Relaxed surfaces of BaPdN4H2O9 (P21/c)

Miller indices refer to the conventional cell with roughly a = 10.8 Å, b = 7.7 Å, c = 14.6 Å, beta = 129.0°. A slab's termination, or an adsorbate's site, needn't be the most stable one. Unless it was free, the lattice is the bulk crystal's, which may come from another functional.

A (010) slab (8 Ba, 16 H, 32 N, 72 O and 8 Pd atoms), relaxed in r2SCAN with the first 90 atoms held:
136
Lattice="10.6218 0 0 1.739 10.9741 0 0 0 32.3935" pbc="T T F"
N 6.487 2.884 11.202
Pd 4.456 2.781 11.319
N 2.43 2.709 11.44
O 5.753 10.916 11.41
H 8.804 0.315 11.531
O 3.695 5.514 11.53
O 7.92 5.876 11.507
O 11.135 6.173 11.672
N 4.515 0.875 12.026
O 7.178 2.807 12.233
O 1.858 3.395 12.293
O 2.737 8.294 12.617
O 8.039 8.882 12.556
N 10.695 6.362 12.824
O 4.954 0.686 13.178
O 8.137 0.027 13.32
O 1.739 0.389 13.343
H 4.363 5.802 13.318
O 10.195 5.429 13.44
N 8.61 8.196 13.409
Pd 10.636 8.268 13.531
N 2.046 8.371 13.648
Ba 5.446 8.956 13.661
O 9.74 2.42 13.897
H 7.299 5.264 13.943
O 4.943 6.294 13.921
N 10.396 10.213 14.126
O 7.952 7.523 14.211
O 4.409 3.451 14.411
N 1.965 0.762 14.496
O 7.418 4.68 14.701
H 5.062 5.71 14.678
O 2.621 8.554 14.725
Ba 6.915 2.018 14.961
N 10.315 2.603 14.974
Pd 1.725 2.706 15.091
N 3.75 2.778 15.212
O 2.166 5.545 15.182
H 7.998 5.172 15.303
O 10.621 10.585 15.279
O 4.224 10.947 15.302
O 7.406 10.288 15.444
N 1.666 4.612 15.798
O 9.624 2.681 16.005
O 4.322 2.092 16.065
O 10.502 7.579 16.328
O 5.183 8.168 16.389
N 7.846 10.099 16.596
O 1.226 4.801 16.95
O 4.441 5.098 17.115
O 8.666 5.46 17.092
H 3.557 10.659 17.09
O 6.608 0.058 17.212
N 9.931 8.265 17.181
Pd 7.905 8.193 17.302
Ba 2.473 7.505 17.433
N 5.874 8.09 17.42
H 9.503 0.223 17.715
O 7.062 3.067 17.669
O 2.977 10.167 17.692
N 8.145 6.249 17.898
O 10.589 8.938 17.983
O 1.772 2.036 18.183
N 4.216 4.726 18.268
H 2.858 10.752 18.45
O 9.384 0.807 18.473
O 5.299 7.907 18.497
N 6.487 2.884 18.746
Ba 9.888 3.469 18.733
Pd 4.456 2.781 18.863
N 2.43 2.709 18.984
O 5.753 10.916 18.954
H 8.804 0.315 19.075
O 3.695 5.514 19.073
O 7.92 5.876 19.051
O 11.135 6.173 19.216
N 4.515 0.875 19.569
O 7.178 2.807 19.777
O 1.858 3.395 19.837
O 8.039 8.882 20.1
O 2.737 8.294 20.16
N 10.695 6.362 20.368
O 4.954 0.686 20.722
O 8.137 0.027 20.864
O 1.739 0.389 20.887
H 4.363 5.802 20.862
O 10.195 5.429 20.984
N 8.61 8.196 20.953
Pd 10.636 8.268 21.074
N 2.046 8.371 21.192
O 7.072 10.352 8.164
O 10.642 7.644 8.745
O 5.227 8.043 8.871
N 7.812 10.107 9.093
O 4.125 5.018 9.498
O 8.854 5.455 9.626
N 10.02 8.285 9.604
O 6.726 0.011 9.676
Pd 7.975 8.185 9.732
N 5.924 8.067 9.882
Ba 2.593 7.636 9.992
H 8.479 0.571 10.094
O 7.042 3.095 10.135
O 2.698 10.302 10.077
H 3.411 10.947 10.162
H 1.885 10.787 10.311
N 8.239 6.24 10.362
O 10.658 8.919 10.459
O 1.755 2.092 10.601
N 4.123 4.703 10.684
O 9.158 0.791 10.758
O 5.354 7.986 10.997
Ba 9.754 3.466 11.322
Ba 5.313 8.953 21.071
O 9.796 2.499 21.396
O 4.716 6.278 21.636
N 10.303 10.19 21.71
O 7.935 7.579 21.792
O 4.478 3.432 21.934
N 2.058 0.753 22.032
H 6.327 5.299 22.082
H 7.853 5.46 22.232
O 7.14 4.815 22.316
H 4.038 6.058 22.3
O 2.6 8.582 22.259
Ba 7.034 2.149 22.401
N 10.366 2.58 22.512
Pd 1.795 2.698 22.661
O 2.285 5.498 22.717
N 3.839 2.798 22.789
O 4.412 10.942 22.767
O 10.305 10.505 22.896
N 1.631 4.62 23.3
O 9.669 2.556 23.522
O 4.462 2.157 23.648
O 0.891 4.865 24.229

A (010) slab with CO added as an adsorbate (8 Ba, 1 C, 16 H, 32 N, 73 O and 8 Pd atoms), relaxed in r2SCAN with the first 68 atoms held:
138
Lattice="10.6218 0 0 1.739 10.9741 0 0 0 32.3935" pbc="T T F"
O 7.072 10.352 6.914
O 10.642 7.644 7.495
O 5.227 8.043 7.621
N 7.812 10.107 7.843
O 4.125 5.018 8.248
O 6.726 0.011 8.426
O 8.854 5.455 8.376
N 10.02 8.285 8.354
Pd 7.975 8.185 8.482
N 5.924 8.067 8.632
Ba 2.593 7.636 8.742
H 8.479 0.571 8.844
O 2.698 10.302 8.827
O 7.042 3.095 8.885
H 3.411 10.947 8.912
N 8.239 6.24 9.112
H 1.885 10.787 9.061
O 10.658 8.919 9.209
O 1.755 2.092 9.351
N 4.123 4.703 9.434
O 9.158 0.791 9.508
O 5.354 7.986 9.747
N 6.487 2.884 9.952
Pd 4.456 2.781 10.069
Ba 9.754 3.466 10.072
N 2.43 2.709 10.19
O 5.753 10.916 10.16
H 8.804 0.315 10.281
O 3.695 5.514 10.28
O 7.92 5.876 10.257
O 11.135 6.173 10.422
N 4.515 0.875 10.776
O 7.178 2.807 10.983
O 1.858 3.395 11.043
O 8.039 8.882 11.306
O 2.737 8.294 11.367
N 10.695 6.362 11.574
O 4.954 0.686 11.928
O 8.137 0.027 12.07
O 1.739 0.389 12.093
H 4.363 5.802 12.068
O 10.195 5.429 12.19
N 8.61 8.196 12.159
Pd 10.636 8.268 12.281
N 2.046 8.371 12.398
Ba 5.446 8.956 12.411
O 9.74 2.42 12.647
H 7.299 5.264 12.693
O 4.943 6.294 12.671
N 10.396 10.213 12.876
O 7.952 7.523 12.961
N 1.965 0.762 13.246
O 4.409 3.451 13.161
H 5.062 5.71 13.428
O 7.418 4.68 13.451
O 2.621 8.554 13.475
Ba 6.915 2.018 13.711
N 10.315 2.603 13.724
Pd 1.725 2.706 13.841
O 2.166 5.545 13.932
N 3.75 2.778 13.962
O 10.621 10.585 14.029
H 7.998 5.172 14.053
O 4.224 10.947 14.052
O 7.406 10.288 14.194
N 1.666 4.612 14.548
O 4.322 2.092 14.815
O 9.624 2.681 14.755
O 10.483 7.545 15.075
O 5.156 8.181 15.129
N 7.862 10.092 15.336
O 1.236 4.802 15.706
O 4.54 5.014 15.801
O 6.659 0.044 15.939
O 8.656 5.444 15.87
N 9.906 8.243 15.912
Pd 7.885 8.181 16.035
H 3.617 10.676 16.122
Ba 2.442 7.498 16.198
N 5.85 8.098 16.154
O 7.139 2.984 16.413
N 8.073 6.236 16.631
O 3.017 10.11 16.625
O 10.561 8.94 16.699
H 9.001 0.175 16.836
O 1.862 2.052 16.976
N 4.331 4.69 16.967
H 2.34 10.712 16.983
O 5.273 7.92 17.233
O 9.597 0.666 17.419
N 6.577 2.827 17.499
Ba 9.964 3.476 17.499
Pd 4.551 2.772 17.655
N 2.518 2.737 17.768
O 3.842 5.52 17.755
O 7.734 5.871 17.753
O 5.805 10.942 17.839
O 11.022 6.224 17.967
H 9.346 0.358 18.313
N 4.6 0.891 18.444
O 7.289 2.727 18.515
O 1.949 3.466 18.585
O 2.472 8.208 18.913
O 7.824 8.956 18.874
N 10.487 6.438 19.072
H 4.478 5.844 19.469
O 5.054 0.697 19.592
O 9.912 5.521 19.648
N 8.354 8.25 19.741
O 1.782 0.408 19.793
Ba 5.094 8.99 19.803
Pd 10.386 8.295 19.865
N 1.792 8.452 19.94
O 8.679 0.195 19.977
O 9.788 2.754 20.208
O 4.667 6.29 20.315
O 7.65 7.649 20.56
N 10.064 10.163 20.623
O 4.447 3.48 20.71
H 6.267 5.366 20.846
N 2.108 0.784 20.935
H 7.798 5.514 20.927
H 3.929 5.964 20.867
O 2.364 8.81 20.957
O 7.084 4.878 21.061
Ba 7.002 2.214 21.214
N 10.379 2.51 21.282
Pd 1.791 2.742 21.463
O 2.24 5.583 21.484
N 3.816 2.901 21.608
O 9.386 10.319 21.635
O 2.715 0.006 21.679
N 1.491 4.703 21.936
O 9.709 2.149 22.248
O 4.437 2.331 22.514
O 11.154 4.98 22.633
C 7.574 3.506 24.091
O 7.881 4.113 24.984

A (010) slab with CO added as an adsorbate (8 Ba, 1 C, 16 H, 32 N, 73 O and 8 Pd atoms), relaxed in r2SCAN with the first 68 atoms held:
138
Lattice="10.6218 0 0 1.739 10.9741 0 0 0 32.3935" pbc="T T F"
O 7.072 10.352 6.914
O 10.642 7.644 7.495
O 5.227 8.043 7.621
N 7.812 10.107 7.843
O 4.125 5.018 8.248
O 6.726 0.011 8.426
O 8.854 5.455 8.376
N 10.02 8.285 8.354
Pd 7.975 8.185 8.482
N 5.924 8.067 8.632
Ba 2.593 7.636 8.742
H 8.479 0.571 8.844
O 2.698 10.302 8.827
O 7.042 3.095 8.885
H 3.411 10.947 8.912
N 8.239 6.24 9.112
H 1.885 10.787 9.061
O 10.658 8.919 9.209
O 1.755 2.092 9.351
N 4.123 4.703 9.434
O 9.158 0.791 9.508
O 5.354 7.986 9.747
N 6.487 2.884 9.952
Pd 4.456 2.781 10.069
Ba 9.754 3.466 10.072
N 2.43 2.709 10.19
O 5.753 10.916 10.16
H 8.804 0.315 10.281
O 3.695 5.514 10.28
O 7.92 5.876 10.257
O 11.135 6.173 10.422
N 4.515 0.875 10.776
O 7.178 2.807 10.983
O 1.858 3.395 11.043
O 8.039 8.882 11.306
O 2.737 8.294 11.367
N 10.695 6.362 11.574
O 4.954 0.686 11.928
O 8.137 0.027 12.07
O 1.739 0.389 12.093
H 4.363 5.802 12.068
O 10.195 5.429 12.19
N 8.61 8.196 12.159
Pd 10.636 8.268 12.281
N 2.046 8.371 12.398
Ba 5.446 8.956 12.411
O 9.74 2.42 12.647
H 7.299 5.264 12.693
O 4.943 6.294 12.671
N 10.396 10.213 12.876
O 7.952 7.523 12.961
N 1.965 0.762 13.246
O 4.409 3.451 13.161
H 5.062 5.71 13.428
O 7.418 4.68 13.451
O 2.621 8.554 13.475
Ba 6.915 2.018 13.711
N 10.315 2.603 13.724
Pd 1.725 2.706 13.841
O 2.166 5.545 13.932
N 3.75 2.778 13.962
O 10.621 10.585 14.029
H 7.998 5.172 14.053
O 4.224 10.947 14.052
O 7.406 10.288 14.194
N 1.666 4.612 14.548
O 4.322 2.092 14.815
O 9.624 2.681 14.755
O 10.456 7.559 15.062
O 5.133 8.161 15.136
N 7.842 10.087 15.343
O 1.205 4.809 15.69
O 5.075 4.815 15.665
O 8.664 5.434 15.893
N 9.879 8.249 15.907
O 6.633 0.035 15.956
Pd 7.862 8.172 16.037
H 3.633 10.714 16.065
Ba 2.402 7.572 16.173
N 5.83 8.088 16.161
O 7.259 2.883 16.421
N 8.07 6.228 16.641
O 3.047 10.15 16.587
N 4.552 4.587 16.742
O 10.532 8.951 16.691
H 9.078 0.199 16.807
O 1.918 2.114 17.028
H 2.399 10.752 16.994
O 5.258 7.928 17.245
O 3.856 5.468 17.299
O 9.661 0.665 17.421
N 6.673 2.718 17.495
Ba 10.018 3.464 17.546
Pd 4.647 2.745 17.636
N 2.613 2.784 17.8
O 7.737 5.875 17.769
O 11.066 6.237 17.991
O 5.835 10.955 17.957
H 9.36 0.359 18.301
N 4.633 0.917 18.538
O 7.362 2.58 18.519
O 2.082 3.514 18.643
O 2.496 8.278 18.886
O 7.849 8.98 18.904
H 4.42 5.865 18.989
N 10.517 6.468 19.083
O 5.075 0.765 19.693
O 9.93 5.55 19.659
N 8.399 8.287 19.767
Ba 5.14 8.932 19.845
O 8.637 0.227 19.926
O 1.848 0.269 19.923
O 4.725 6.153 19.869
Pd 10.427 8.33 19.872
N 1.836 8.433 19.943
H 6.372 5.33 20.247
O 9.77 2.805 20.283
H 7.912 5.376 20.365
H 4.235 5.564 20.47
O 7.144 4.825 20.558
O 7.719 7.666 20.592
N 10.104 10.201 20.621
O 2.429 8.639 20.99
N 2.138 0.605 21.098
Ba 7.056 2.267 21.244
O 4.565 3.703 21.178
N 10.379 2.42 21.313
O 2.208 5.386 21.305
Pd 1.86 2.702 21.565
N 1.463 4.585 21.742
O 9.473 10.354 21.661
O 4.486 10.761 21.804
N 3.9 2.885 21.85
O 9.706 1.928 22.221
O 4.519 2.091 22.569
O 10.24 6.863 22.717
C 9.672 5.854 22.774
O 9.077 4.858 22.856

A (010) slab (8 Ba, 16 H, 32 N, 72 O and 8 Pd atoms), relaxed in r2SCAN with the first 68 atoms held:
136
Lattice="10.6218 0 0 1.739 10.9741 0 0 0 32.3935" pbc="T T F"
O 7.072 10.352 6.914
O 10.642 7.644 7.495
O 5.227 8.043 7.621
N 7.812 10.107 7.843
O 4.125 5.018 8.248
O 6.726 0.011 8.426
O 8.854 5.455 8.376
N 10.02 8.285 8.354
Pd 7.975 8.185 8.482
N 5.924 8.067 8.632
Ba 2.593 7.636 8.742
H 8.479 0.571 8.844
O 2.698 10.302 8.827
O 7.042 3.095 8.885
H 3.411 10.947 8.912
N 8.239 6.24 9.112
H 1.885 10.787 9.061
O 10.658 8.919 9.209
O 1.755 2.092 9.351
N 4.123 4.703 9.434
O 9.158 0.791 9.508
O 5.354 7.986 9.747
N 6.487 2.884 9.952
Pd 4.456 2.781 10.069
Ba 9.754 3.466 10.072
N 2.43 2.709 10.19
O 5.753 10.916 10.16
H 8.804 0.315 10.281
O 3.695 5.514 10.28
O 7.92 5.876 10.257
O 11.135 6.173 10.422
N 4.515 0.875 10.776
O 7.178 2.807 10.983
O 1.858 3.395 11.043
O 8.039 8.882 11.306
O 2.737 8.294 11.367
N 10.695 6.362 11.574
O 4.954 0.686 11.928
O 8.137 0.027 12.07
O 1.739 0.389 12.093
H 4.363 5.802 12.068
O 10.195 5.429 12.19
N 8.61 8.196 12.159
Pd 10.636 8.268 12.281
N 2.046 8.371 12.398
Ba 5.446 8.956 12.411
O 9.74 2.42 12.647
H 7.299 5.264 12.693
O 4.943 6.294 12.671
N 10.396 10.213 12.876
O 7.952 7.523 12.961
N 1.965 0.762 13.246
O 4.409 3.451 13.161
H 5.062 5.71 13.428
O 7.418 4.68 13.451
O 2.621 8.554 13.475
Ba 6.915 2.018 13.711
N 10.315 2.603 13.724
Pd 1.725 2.706 13.841
O 2.166 5.545 13.932
N 3.75 2.778 13.962
O 10.621 10.585 14.029
H 7.998 5.172 14.053
O 4.224 10.947 14.052
O 7.406 10.288 14.194
N 1.666 4.612 14.548
O 4.322 2.092 14.815
O 9.624 2.681 14.755
O 10.487 7.546 15.076
O 5.16 8.181 15.13
N 7.862 10.093 15.336
O 1.238 4.802 15.706
O 4.54 5.016 15.798
O 6.658 0.047 15.938
O 8.659 5.446 15.866
N 9.91 8.247 15.912
Pd 7.888 8.183 16.036
H 3.621 10.674 16.113
Ba 2.447 7.498 16.2
N 5.854 8.1 16.156
O 7.146 2.987 16.409
N 8.077 6.237 16.629
O 3.022 10.109 16.619
O 10.565 8.945 16.697
H 9.017 0.167 16.842
O 1.868 2.051 16.969
N 4.337 4.691 16.964
H 2.349 10.713 16.98
O 5.277 7.924 17.236
O 9.609 0.666 17.423
N 6.583 2.827 17.494
Ba 9.971 3.478 17.495
Pd 4.557 2.771 17.65
N 2.524 2.736 17.761
O 3.853 5.52 17.756
O 7.739 5.871 17.751
O 5.809 10.943 17.841
O 11.028 6.229 17.965
H 9.362 0.36 18.318
N 4.609 0.891 18.44
O 7.296 2.723 18.51
O 1.957 3.467 18.578
O 2.477 8.211 18.915
O 7.826 8.952 18.877
N 10.494 6.441 19.07
H 4.513 5.848 19.462
O 5.074 0.699 19.584
O 9.92 5.523 19.647
N 8.358 8.246 19.744
O 1.78 0.414 19.789
Ba 5.099 8.993 19.81
Pd 10.39 8.298 19.866
N 1.795 8.458 19.94
O 8.69 0.199 19.98
O 9.79 2.755 20.198
O 4.698 6.292 20.31
O 7.655 7.646 20.563
N 10.064 10.167 20.621
O 4.457 3.479 20.686
N 2.103 0.791 20.931
H 6.289 5.365 20.861
H 3.953 5.968 20.855
H 7.818 5.503 20.981
O 2.366 8.82 20.957
O 7.098 4.868 21.084
Ba 7.007 2.217 21.187
N 10.376 2.536 21.281
O 2.254 5.59 21.42
Pd 1.795 2.754 21.452
N 3.825 2.902 21.586
O 9.374 10.326 21.625
O 2.711 0.015 21.675
N 1.51 4.721 21.902
O 9.699 2.209 22.253
O 4.449 2.328 22.488
O 11.185 5.013 22.607

A (010) slab (8 Ba, 16 H, 32 N, 72 O and 8 Pd atoms), relaxed in r2SCAN with the first 74 atoms held:
136
Lattice="10.6214 0 0 1.7394 10.9755 0 0 0 32.3972" pbc="T T F"
N 4.515 0.876 12.028
O 7.178 2.808 12.235
O 1.858 3.397 12.295
O 2.737 8.296 12.617
O 8.039 8.885 12.558
N 10.696 6.364 12.825
O 4.955 0.687 13.18
O 8.138 0.027 13.321
O 1.739 0.389 13.345
H 4.362 5.803 13.323
O 10.196 5.431 13.44
N 8.61 8.197 13.41
Pd 10.636 8.27 13.531
N 2.046 8.373 13.649
Ba 5.446 8.958 13.662
O 9.74 2.421 13.899
H 7.299 5.262 13.942
O 4.942 6.296 13.924
N 10.397 10.214 14.126
O 7.952 7.523 14.21
O 4.409 3.452 14.414
N 1.964 0.761 14.498
O 7.419 4.679 14.701
H 5.061 5.713 14.683
O 2.621 8.555 14.726
Ba 6.914 2.017 14.962
N 10.315 2.603 14.976
Pd 1.725 2.705 15.094
N 3.75 2.778 15.215
O 2.165 5.545 15.185
H 7.999 5.173 15.302
O 10.622 10.587 15.279
O 4.223 10.948 15.304
O 7.405 10.288 15.445
N 1.665 4.611 15.8
O 9.624 2.679 16.007
O 4.322 2.091 16.067
O 10.503 7.579 16.33
O 5.183 8.167 16.39
N 7.845 10.099 16.597
O 1.225 4.801 16.952
O 4.442 5.099 17.118
O 8.664 5.46 17.093
H 3.558 10.661 17.096
O 6.606 0.057 17.212
N 9.931 8.266 17.182
Pd 7.905 8.193 17.304
Ba 2.473 7.505 17.435
N 5.874 8.09 17.421
H 9.502 0.226 17.715
O 7.062 3.067 17.671
O 2.978 10.167 17.696
N 8.144 6.249 17.899
O 10.589 8.94 17.983
O 1.772 2.035 18.187
N 4.216 4.727 18.271
O 9.383 0.808 18.474
O 5.299 7.908 18.498
H 2.858 10.75 18.455
N 6.487 2.885 18.749
Ba 9.887 3.47 18.735
Pd 4.456 2.783 18.866
N 2.43 2.709 18.987
O 5.754 10.918 18.957
H 8.803 0.315 19.074
O 3.697 5.515 19.077
O 7.919 5.877 19.052
O 11.136 6.175 19.218
N 4.515 0.876 19.573
O 7.178 2.808 19.78
O 1.858 3.397 19.84
O 8.039 8.885 20.103
O 2.737 8.296 20.162
N 10.696 6.364 20.37
O 7.008 10.452 8.378
O 10.695 7.706 8.729
O 5.292 7.984 8.874
N 7.838 10.159 9.213
O 4.014 4.994 9.487
O 8.944 5.472 9.512
N 10.073 8.32 9.606
Pd 8.035 8.201 9.737
O 6.807 0.035 9.77
N 5.982 8.048 9.888
Ba 2.632 7.649 9.986
O 7.019 3.222 10.149
O 2.781 10.308 10.077
H 3.509 10.94 10.14
H 8.552 0.486 10.254
N 8.328 6.228 10.273
H 1.983 10.809 10.331
O 10.709 8.934 10.477
O 1.708 2.156 10.556
N 4.09 4.704 10.678
O 9.272 0.786 10.84
O 5.406 7.996 11.001
N 6.47 2.95 11.202
Pd 4.437 2.781 11.308
Ba 9.756 3.487 11.308
N 2.401 2.728 11.41
O 8.029 5.825 11.414
O 5.716 10.928 11.428
O 3.751 5.546 11.533
H 9.003 0.367 11.677
O 11.17 6.164 11.684
O 4.99 0.676 20.714
H 4.562 5.855 20.72
O 8.192 0.058 20.864
O 1.849 0.338 20.984
O 10.157 5.441 20.969
N 8.581 8.216 20.988
Pd 10.618 8.269 21.09
Ba 5.315 8.975 21.089
N 2.029 8.438 21.195
O 9.847 2.509 21.396
O 4.831 6.274 21.557
N 10.27 10.191 21.719
O 7.889 7.643 21.842
O 4.529 3.447 21.92
N 2.148 0.74 22.124
H 6.424 5.322 22.066
H 4.111 5.973 22.143
O 2.578 8.71 22.248
O 7.222 4.82 22.321
H 7.95 5.452 22.257
Ba 7.073 2.161 22.411
N 10.423 2.56 22.51
O 2.366 5.523 22.627
Pd 1.854 2.713 22.66
N 3.892 2.833 22.791
O 10.195 10.482 22.91
O 4.503 10.96 22.885
N 1.658 4.671 23.184
O 9.733 2.497 23.523
O 4.515 2.218 23.668
O 0.828 4.964 24.019

A (100) slab (8 Ba, 16 H, 32 N, 72 O and 8 Pd atoms), relaxed in r2SCAN:
136
Lattice="7.545 0 0 0 14.1192 0 0 0 34.7438" pbc="T T F"
O 2.837 5.97 9.128
O 0.935 13.029 9.128
H 3.566 6.595 9.192
H 0.206 13.655 9.192
H 2.088 6.447 9.521
H 1.684 13.507 9.521
O 5.843 4.319 10.015
O 0.433 4.492 9.986
O 5.475 11.379 10.015
O 3.34 11.551 9.986
O 2.795 0.685 10.521
N 6.891 4.767 10.496
O 0.977 7.745 10.521
N 4.427 11.826 10.496
O 4.755 1.479 10.824
O 6.562 8.539 10.824
Ba 3.178 3.847 10.854
Ba 0.595 10.907 10.854
N 3.95 0.558 10.971
N 7.367 7.618 10.971
O 3.783 6.559 11.849
O 7.535 13.619 11.849
Pd 6.793 6.008 12.105
Pd 4.525 13.067 12.105
O 0.925 2.522 12.189
O 2.847 9.582 12.189
O 2.07 5.584 12.695
N 2.935 6.473 12.737
O 1.703 12.644 12.695
N 0.838 13.532 12.737
O 4.938 4.076 13.095
O 6.379 11.136 13.095
N 1.512 2.133 13.19
N 2.26 9.193 13.19
N 6.096 4.508 13.297
N 5.222 11.567 13.297
O 2.659 2.57 13.432
O 1.114 9.63 13.432
N 4.639 0.2 13.713
O 5.479 1.106 13.711
N 6.679 7.259 13.713
O 5.839 8.166 13.711
O 6.714 4.111 14.276
O 4.603 11.17 14.276
Pd 0.773 0.638 14.351
Pd 2.999 7.698 14.351
O 3.859 0.082 14.667
O 7.459 7.141 14.667
N 3.63 6.047 15.384
N 0.142 13.107 15.384
O 2.841 5.091 15.466
O 0.932 12.151 15.466
Ba 4.455 2.751 15.756
O 4.784 5.92 15.791
Ba 6.862 9.81 15.756
O 6.533 12.98 15.791
N 0.687 1.841 15.989
N 3.085 8.901 15.989
H 1.045 5.301 16.156
H 2.727 12.361 16.156
O 7.157 2.077 16.548
O 1.723 2.328 16.473
O 4.161 9.137 16.548
O 2.049 9.388 16.473
H 7.215 5.802 16.609
H 4.102 12.862 16.609
O 0.432 5.293 16.908
O 3.34 12.352 16.908
O 4.205 1.011 17.836
O 7.113 8.071 17.836
H 3.443 0.501 18.135
H 0.33 7.561 18.135
O 3.384 4.227 18.195
O 0.388 11.286 18.195
O 5.496 3.975 18.271
O 5.822 11.035 18.271
H 4.818 1.003 18.588
H 6.5 8.062 18.588
N 4.46 4.462 18.755
N 6.858 11.522 18.755
O 1.012 0.383 18.952
Ba 0.683 3.553 18.987
O 2.761 7.443 18.952
Ba 3.09 10.613 18.987
O 6.613 1.212 19.278
O 4.704 8.272 19.278
N 7.403 0.256 19.36
N 3.915 7.316 19.36
O 0.086 6.222 20.077
O 3.686 13.282 20.077
Pd 4.546 5.665 20.393
Pd 6.772 12.725 20.393
O 2.942 2.193 20.468
O 0.831 9.253 20.468
O 1.706 5.198 21.033
N 0.866 6.104 21.031
O 2.066 12.257 21.033
N 2.906 13.164 21.031
O 6.431 3.734 21.312
O 4.886 10.793 21.312
N 2.323 1.796 21.447
N 1.449 8.855 21.447
O 1.166 2.228 21.649
N 5.285 4.17 21.554
O 2.607 9.287 21.649
N 6.033 11.23 21.554
O 5.842 0.719 22.049
N 4.61 6.89 22.007
O 5.475 7.779 22.049
N 6.707 13.95 22.007
Pd 3.02 0.296 22.639
O 4.698 3.782 22.555
Pd 0.752 7.356 22.639
O 6.62 10.841 22.555
O 3.762 6.804 22.895
O 0.01 13.864 22.895
N 0.178 5.745 23.773
N 3.595 12.805 23.773
Ba 6.95 2.457 23.889
O 0.983 4.824 23.92
Ba 4.367 9.516 23.889
O 2.79 11.884 23.92
N 3.119 1.537 24.248
O 6.568 5.619 24.223
N 0.654 8.597 24.248
O 4.75 12.678 24.223
O 2.07 1.985 24.729
O 1.702 9.044 24.729
O 4.205 1.812 24.758
O 7.112 8.872 24.758
H 5.457 6.916 25.222
H 5.861 13.975 25.222
O 6.61 0.334 25.616
H 3.979 6.768 25.552
O 4.708 7.394 25.616
H 7.339 13.828 25.552

A (10-2) slab (8 Ba, 16 H, 32 N, 72 O and 8 Pd atoms), relaxed in r2SCAN with the first 76 atoms held:
136
Lattice="7.545 0 0 0 16.5303 0 0 0 33.2434" pbc="T T F"
O 2.64 4.426 12.346
O 1.133 12.691 12.346
Ba 4.422 2.078 12.652
Ba 6.895 10.343 12.652
Ba 3.123 7.155 13.539
Ba 0.65 15.421 13.539
O 4.905 4.807 13.845
O 6.412 13.072 13.845
O 6.673 3.61 13.913
O 4.645 11.875 13.913
O 5.85 7.878 13.956
O 5.467 16.143 13.956
O 0.414 7.963 14.226
O 3.359 16.228 14.226
N 6.057 4.604 14.279
N 5.26 12.869 14.279
N 6.881 7.412 14.472
N 4.436 15.677 14.472
O 2.781 2.485 14.952
O 0.992 10.75 14.952
O 0.389 1.035 15.195
H 0.989 1.796 15.179
O 3.384 9.3 15.195
H 2.783 10.061 15.179
O 2.018 5.266 15.315
O 1.755 13.531 15.315
H 7.175 1.333 15.71
Pd 6.764 5.825 15.744
H 4.143 9.598 15.71
Pd 4.554 14.09 15.744
O 4.74 2.204 15.758
O 6.578 10.469 15.758
N 3.587 2.619 15.887
N 0.186 10.885 15.887
N 2.87 5.295 16.209
N 0.903 13.56 16.209
O 3.671 6.235 16.276
O 0.102 14.5 16.276
O 7.443 3.322 16.967
N 6.642 4.262 17.034
O 3.874 11.587 16.967
N 4.675 12.527 17.034
N 7.359 6.937 17.357
N 3.958 15.202 17.357
Pd 2.991 3.731 17.5
O 0.967 7.352 17.485
H 3.402 8.224 17.533
Pd 0.781 11.996 17.5
O 2.805 15.618 17.485
H 0.37 16.489 17.533
O 5.79 4.29 17.928
O 5.527 12.556 17.928
O 7.156 0.256 18.048
O 4.161 8.522 18.048
H 4.762 7.76 18.065
H 6.556 16.025 18.065
O 6.553 7.072 18.291
O 4.764 15.337 18.291
N 3.109 2.144 18.772
N 0.664 10.41 18.772
O 4.186 1.594 19.017
N 2.285 4.952 18.964
O 7.131 9.859 19.017
N 1.488 13.217 18.964
O 2.078 1.679 19.288
O 2.9 5.946 19.33
O 1.695 9.944 19.288
O 0.872 14.211 19.33
O 1.133 4.749 19.398
O 2.64 13.014 19.398
Ba 6.895 2.401 19.704
Ba 4.422 10.666 19.704
Ba 0.65 7.478 20.591
Ba 3.123 15.743 20.591
O 6.412 5.13 20.898
O 4.905 13.395 20.898
O 6.568 1.977 8.856
O 4.749 10.242 8.856
O 0.175 5.857 9.199
O 3.597 14.123 9.199
N 6.291 2.69 9.791
N 5.026 10.955 9.791
H 4.4 0.622 9.852
H 6.917 8.887 9.852
O 5.105 2.879 10.147
N 7.105 5.348 10.111
O 6.212 11.145 10.147
N 4.212 13.613 10.111
H 6.612 7.586 10.628
H 4.706 15.852 10.628
O 4.355 0.23 10.732
O 6.139 5.902 10.663
O 6.962 8.495 10.732
O 5.179 14.168 10.663
Pd 0.152 3.603 10.936
Pd 3.621 11.868 10.936
N 0.561 1.812 11.842
N 3.212 10.077 11.842
O 7.121 1.083 12.087
N 1.459 4.708 12.073
O 4.197 9.348 12.087
N 2.314 12.973 12.073
O 1.676 1.397 12.193
O 2.097 9.662 12.193
O 1.018 5.8 12.464
O 2.755 14.065 12.464
O 4.79 3.757 20.78
O 6.527 12.022 20.78
O 5.448 8.159 21.05
O 5.869 16.424 21.05
O 0.424 0.209 21.157
N 5.231 4.848 21.17
O 3.348 8.474 21.157
N 6.086 13.114 21.17
N 4.333 7.745 21.401
N 6.984 16.01 21.401
Pd 3.924 5.954 22.307
Pd 7.393 14.219 22.307
O 3.19 1.061 22.511
O 0.583 9.326 22.511
H 2.839 1.97 22.615
O 2.366 3.654 22.58
H 0.933 10.235 22.615
O 1.406 11.919 22.58
N 3.333 4.208 23.132
O 1.333 6.677 23.096
N 0.44 12.473 23.132
O 2.44 14.942 23.096
H 3.145 0.67 23.391
H 0.628 8.935 23.391
N 2.519 6.866 23.452
N 1.254 15.131 23.452
O 3.948 3.699 24.045
O 7.37 11.964 24.045
O 2.796 7.579 24.387
O 0.977 15.845 24.387
